Relaxed structures from a DFT study of an O vacancy near the interface of SiO2 on Si0.75Ge0.25(001) strained to Si

They can include metastable forms and reference structures, such as a clean host or a free molecule. Learned potentials proposed many of the starting structures, and made any amorphous part.

A reaction's end (Ge20H8O69Si113), relaxed in HSE06:
210
Lattice="10.8886 0 0 0 10.8886 0 0.5327 0.1803 30.2467" pbc="T T T"
O 2.827 8.204 0.165
O 8.33 2.723 0.268
Si 1.671 7.108 0.605
Si 3.947 9.325 0.638
Si 1.3 1.292 0.72
Si 4.432 4.127 0.651
Si 7.26 1.573 0.777
Si 9.446 3.79 0.849
Si 7.476 7.392 0.781
Si 9.169 9.119 0.761
Si 2.833 5.427 1.85
Si 5.595 8.214 1.947
Si 2.832 0.041 1.979
Si 8.332 5.535 1.985
Si 0.113 8.209 1.978
Si 5.696 2.776 2.069
Si 8.306 10.861 2.103
Si 0.056 2.616 2.179
Si 4.219 1.413 3.328
Si 1.514 4.081 3.313
Si 4.215 6.79 3.261
Si 7.009 4.162 3.408
Si 9.712 6.819 3.383
Si 1.481 9.56 3.353
Si 6.863 9.563 3.408
Si 9.622 1.293 3.524
Si 2.883 2.774 4.708
Ge 5.539 5.461 4.746
Si 2.882 8.182 4.656
Si 8.305 8.202 4.708
Ge 5.516 0.034 4.787
Si 8.322 2.769 4.783
Ge 0.154 5.42 4.758
Ge 0.132 10.833 4.842
Ge 1.526 1.412 6.148
Ge 1.546 6.845 6.129
Ge 6.951 6.856 6.143
Si 4.162 9.513 6.137
Ge 6.936 1.424 6.173
Si 4.192 4.095 6.155
Si 9.672 4.073 6.177
Si 9.612 9.492 6.189
Si 5.55 2.774 7.54
Si 8.31 5.443 7.511
Si 2.874 5.46 7.544
Si 5.548 8.21 7.524
Si 11.007 8.166 7.52
Si 2.851 10.885 7.523
Si 8.296 10.9 7.544
Si 11.02 2.741 7.555
Si 4.187 1.398 8.857
Si 9.64 1.388 8.909
Si 1.514 4.084 8.893
Si 6.951 4.1 8.883
Si 9.654 6.807 8.868
Si 4.208 6.852 8.906
Si 1.479 9.527 8.871
Si 6.917 9.551 8.891
Si 8.299 8.176 10.205
Si 2.883 2.747 10.258
Si 8.298 2.767 10.276
Ge 10.999 5.424 10.265
Ge 5.579 5.455 10.277
Si 2.847 8.223 10.266
Ge 5.522 10.932 10.26
Ge 10.995 10.869 10.278
Si 9.597 9.485 11.631
Ge 1.533 1.373 11.665
Ge 6.895 1.437 11.689
Si 4.218 4.081 11.67
Si 9.64 4.088 11.693
Ge 1.509 6.816 11.666
Ge 6.984 6.847 11.685
Si 4.149 9.602 11.673
Si 11.023 2.726 13.005
Si 2.909 5.441 13.04
Si 10.937 8.134 13.006
Si 5.548 8.261 12.953
Si 8.227 10.837 12.965
Si 5.537 2.805 13.139
Si 8.331 5.455 13.108
Si 2.846 10.924 13.152
Si 9.611 1.304 14.225
Si 4.258 6.917 14.318
Si 1.412 9.439 14.347
Si 1.529 4.058 14.353
Si 6.86 9.548 14.386
Si 4.18 1.471 14.549
Si 6.959 4.149 14.5
Si 9.653 6.832 14.503
Si 10.865 10.771 15.591
Si 8.377 2.664 15.665
Si 2.787 8.101 15.703
Ge 11.118 5.415 15.787
Ge 5.729 5.776 15.814
Si 8.236 8.25 15.774
Si 3.011 3.055 15.911
Ge 5.558 10.926 15.865
O 1.018 0.856 16.386
Si 10.074 3.634 16.949
Si 4.006 4.838 17.04
Si 7.252 1.205 17.104
Si 1.953 6.395 17.127
Si 3.937 9.606 17.051
Si 9.36 9.789 17.07
O 2.354 2.589 17.391
Si 0.816 2.046 17.46
Ge 6.911 7.209 17.462
O 8.326 10.955 17.654
H 3.002 10.525 17.752
O 6.606 2.143 18.284
H 9.569 4 18.281
O 10.018 8.949 18.326
O 4.806 4.187 18.353
O 1.159 7.173 18.362
Si 5.306 8.575 18.584
O 0.369 1.377 18.861
Si 6.14 3.522 19.003
O 1.528 4.541 19.013
H 2.269 3.937 19.115
O 7.414 4.537 19.074
O 9.589 6.41 19.093
Si 10.666 7.643 19.053
Si 7.999 6.05 19.317
O 5.913 9.838 19.458
O 4.697 7.532 19.716
H 1.391 4.937 19.882
Si 10.895 1.229 20.414
O 5.708 3.155 20.505
O 11.057 8.095 20.56
O 9.294 1.117 20.711
O 7.795 6.326 20.923
O 0.672 10.726 20.924
O 4.65 0.784 21.009
Si 5.611 10.382 20.955
O 0.579 2.518 21.179
O 3.182 2.905 21.272
Si 4.543 7.642 21.329
Si 4.682 2.342 21.433
Si 10.917 9.372 21.535
O 7.014 10.824 21.599
O 3.041 7.164 21.701
Si 8.58 0.167 21.825
O 1.557 4.885 21.799
O 4.861 9.178 21.752
O 9.334 9.626 21.79
Si 1.76 3.253 21.972
O 5.559 6.685 22.129
Si 7.054 6.122 22.355
Si 2.358 6.035 22.629
O 7.003 4.565 22.815
O 5.231 2.551 22.939
O 0.77 9.093 22.932
O 8.778 0.841 23.272
O 3.527 5.226 23.387
O 1.647 2.746 23.487
O 7.739 6.96 23.564
O 1.407 6.7 23.735
Si 6.244 3.498 23.776
H 2.102 3.209 24.196
Si 0.677 8.074 24.173
O 10.043 7.729 24.493
O 7.266 2.544 24.572
Si 8.131 1.186 24.7
O 5.399 4.321 24.888
Si 3.991 5.096 24.92
Si 8.592 7.222 24.916
O 7.2 10.823 25.177
O 1.363 8.72 25.461
O 2.81 4.207 25.595
O 4.131 6.556 25.57
O 9.361 1.463 25.709
O 8.722 5.827 25.741
O 7.959 8.379 25.867
O 5.45 8.844 25.98
H 2.875 10.629 26.128
Si 6.898 9.569 26.163
O 0.782 2.718 26.416
Si 4.562 7.666 26.666
Si 2.156 9.465 26.654
Si 10.171 2.25 26.856
Si 2.06 3.583 26.886
O 9.359 3.618 27.194
Si 8.978 5.198 27.212
O 3.232 8.382 27.248
O 3.132 2.63 27.62
O 5.3 4.172 27.668
O 6.941 10.191 27.665
O 1.648 4.804 27.843
O 5.405 6.853 27.794
O 1.098 9.967 27.772
O 10.198 6.031 27.908
O 5.394 1.465 27.986
O 10.346 1.188 28.073
O 7.614 5.379 28.053
Si 4.592 2.837 28.274
Si 6.037 5.463 28.346
Si 6.17 0.247 28.733
Si 0.583 5.551 28.796
Si 11.037 10.788 28.79
O 9.944 9.772 29.431
O 1.377 6.753 29.526
O 5.115 10.215 29.547
H 7.736 7.329 29.593
O 7.231 0.949 29.719
O 4.451 3.137 29.856
O 10.904 4.486 29.858
O 5.795 5.375 29.95
H 2.397 2.439 30.025
O 0.99 0.394 30.069

A reaction's end (Ge20H8O69Si113), relaxed in HSE06:
210
Lattice="10.8886 0 0 0 10.8886 0 0.5327 0.1803 30.2467" pbc="T T T"
O 2.843 8.178 0.179
O 8.345 2.7 0.279
Si 4.436 4.113 0.648
Si 1.687 7.084 0.618
Si 1.307 1.261 0.724
Si 3.96 9.302 0.65
Si 7.27 1.553 0.781
Si 7.484 7.367 0.786
Si 9.175 9.096 0.764
Si 9.463 3.765 0.86
Si 2.847 5.406 1.864
Si 2.84 0.015 1.987
Si 8.345 5.51 1.988
Si 0.121 8.186 1.981
Si 5.607 8.189 1.958
Si 5.701 2.755 2.065
Si 8.314 10.837 2.108
Si 0.072 2.589 2.189
Si 4.23 1.388 3.33
Si 1.529 4.054 3.323
Si 4.23 6.764 3.274
Si 7.02 4.135 3.406
Si 9.723 6.793 3.387
Si 1.491 9.532 3.36
Si 6.876 9.536 3.417
Si 9.634 1.263 3.53
Si 2.897 2.744 4.715
Si 2.893 8.155 4.664
Si 8.319 8.173 4.715
Si 8.331 2.742 4.784
Ge 0.164 5.393 4.762
Ge 5.557 5.43 4.752
Ge 5.525 10.896 4.791
Ge 0.143 10.802 4.851
Ge 1.555 6.815 6.136
Si 4.173 9.485 6.145
Ge 1.539 1.381 6.155
Ge 6.947 1.396 6.176
Si 9.682 4.044 6.181
Si 4.213 4.059 6.159
Ge 6.966 6.825 6.15
Si 9.626 9.459 6.198
Si 2.892 5.425 7.537
Si 8.325 5.412 7.521
Si 11.019 8.134 7.534
Si 5.562 8.179 7.529
Si 2.862 10.854 7.534
Si 8.306 10.871 7.543
Si 0.142 2.71 7.558
Si 5.564 2.738 7.554
Si 4.202 1.357 8.873
Si 9.648 1.355 8.909
Si 1.542 4.046 8.886
Si 6.969 4.066 8.895
Si 4.216 6.815 8.902
Si 9.669 6.77 8.883
Si 1.49 9.498 8.885
Si 6.933 9.521 8.892
Si 8.314 8.152 10.212
Si 2.891 2.706 10.268
Si 8.316 2.73 10.286
Ge 5.584 5.422 10.275
Ge 11.041 5.386 10.26
Si 2.861 8.182 10.267
Ge 10.998 10.841 10.287
Ge 5.537 10.884 10.276
Si 9.61 9.455 11.649
Ge 1.533 1.338 11.682
Ge 6.908 1.397 11.699
Si 4.226 4.046 11.67
Si 9.699 4.039 11.679
Ge 1.524 6.79 11.68
Ge 6.977 6.83 11.673
Si 4.163 9.54 11.685
Si 2.928 5.412 13.046
Si 8.387 5.445 13.015
Si 10.954 8.105 13.03
Si 5.55 8.212 13.001
Si 8.236 10.801 12.987
Si 11.046 2.684 13.059
Si 5.532 2.76 13.136
Si 2.829 10.844 13.14
Si 9.636 1.226 14.274
Si 1.567 4.056 14.386
Si 7.055 4.12 14.365
Si 4.284 6.831 14.375
Si 1.433 9.372 14.41
Si 6.875 9.511 14.42
Si 4.149 1.379 14.512
Si 9.639 6.8 14.486
Si 8.376 2.661 15.618
Ge 5.927 5.717 15.716
Si 10.899 10.707 15.69
Ge 11.086 5.396 15.782
Si 2.836 8.042 15.775
Si 8.274 8.234 15.812
Si 3.018 2.938 15.895
Ge 5.532 10.899 15.858
O 1.065 0.887 16.352
Si 10.042 3.622 16.937
Si 4.396 4.501 16.869
Si 7.188 1.266 17.045
H 3.388 5.567 17.111
Si 3.95 9.588 17.097
Si 1.502 6.739 17.246
Si 9.287 9.833 17.172
Si 0.797 2.05 17.448
O 2.297 2.697 17.407
O 8.268 0.163 17.537
Ge 6.92 7.17 17.48
O 0.487 7.881 17.834
H 2.994 10.505 17.772
H 9.576 4.026 18.275
O 4.983 4.085 18.341
O 6.7 2.096 18.357
Si 5.329 8.559 18.622
O 1.892 6.078 18.695
O 9.447 9.172 18.677
O 11.215 1.306 18.802
H 2.436 5.296 18.764
Si 6.273 3.465 19.087
Si 10.37 7.902 19.096
O 7.528 4.496 19.158
O 9.542 6.501 19.193
Si 7.979 6.05 19.386
O 5.941 9.843 19.458
O 4.765 7.529 19.779
Si 10.914 1.29 20.383
O 11.088 8.241 20.504
O 5.794 3.145 20.577
O 9.326 1.195 20.734
Si 5.651 10.411 20.95
O 4.67 0.8 20.998
O 0.633 2.652 20.964
O 7.731 6.338 20.976
O 0.719 10.839 20.984
O 3.231 2.951 21.254
Si 4.572 7.683 21.387
Si 4.704 2.351 21.455
Si 10.965 9.466 21.556
O 7.053 10.875 21.573
O 1.605 4.969 21.693
O 3.057 7.265 21.748
Si 8.608 0.238 21.838
Si 1.776 3.352 21.848
O 4.923 9.218 21.778
O 9.386 9.71 21.839
O 5.541 6.714 22.229
Si 7.029 6.128 22.423
Si 2.354 6.081 22.59
O 6.983 4.569 22.873
O 0.817 9.124 22.936
O 5.22 2.536 22.977
O 8.754 0.922 23.286
O 1.546 2.814 23.346
O 3.502 5.254 23.373
O 7.75 6.963 23.607
O 1.374 6.704 23.704
Si 6.213 3.497 23.823
H 1.993 3.23 24.088
Si 0.69 8.09 24.165
O 10.047 7.786 24.493
O 7.224 2.552 24.646
Si 8.106 1.201 24.727
O 5.349 4.329 24.909
Si 3.944 5.109 24.907
Si 8.619 7.237 24.943
O 7.198 10.809 25.173
O 1.391 8.707 25.462
O 2.761 4.209 25.565
O 4.087 6.559 25.581
O 9.335 1.455 25.744
O 8.779 5.84 25.759
O 7.974 8.378 25.904
O 5.458 8.825 25.977
H 2.873 10.637 26.136
Si 6.898 9.56 26.169
O 0.776 2.689 26.411
Si 4.555 7.659 26.67
Si 2.163 9.465 26.659
Si 10.167 2.24 26.875
Si 2.049 3.569 26.866
O 9.375 3.619 27.216
Si 8.995 5.2 27.23
O 3.244 8.397 27.268
O 3.137 2.629 27.593
O 5.315 4.155 27.671
O 6.935 10.188 27.668
O 1.637 4.78 27.837
O 5.399 6.837 27.793
O 1.095 9.96 27.771
O 5.382 1.451 28.003
O 7.617 5.381 28.046
O 10.2 6.028 27.955
O 10.348 1.182 28.095
Si 4.587 2.829 28.27
Si 6.04 5.452 28.343
Si 6.169 0.236 28.743
Si 0.596 5.528 28.812
Si 11.035 10.771 28.798
O 9.943 9.749 29.434
O 1.405 6.722 29.537
H 7.739 7.307 29.599
O 5.127 10.197 29.565
O 7.237 0.937 29.721
O 4.432 3.136 29.852
O 10.932 4.458 29.877
O 5.802 5.361 29.95
H 2.402 2.396 30.016
O 0.985 0.36 30.087
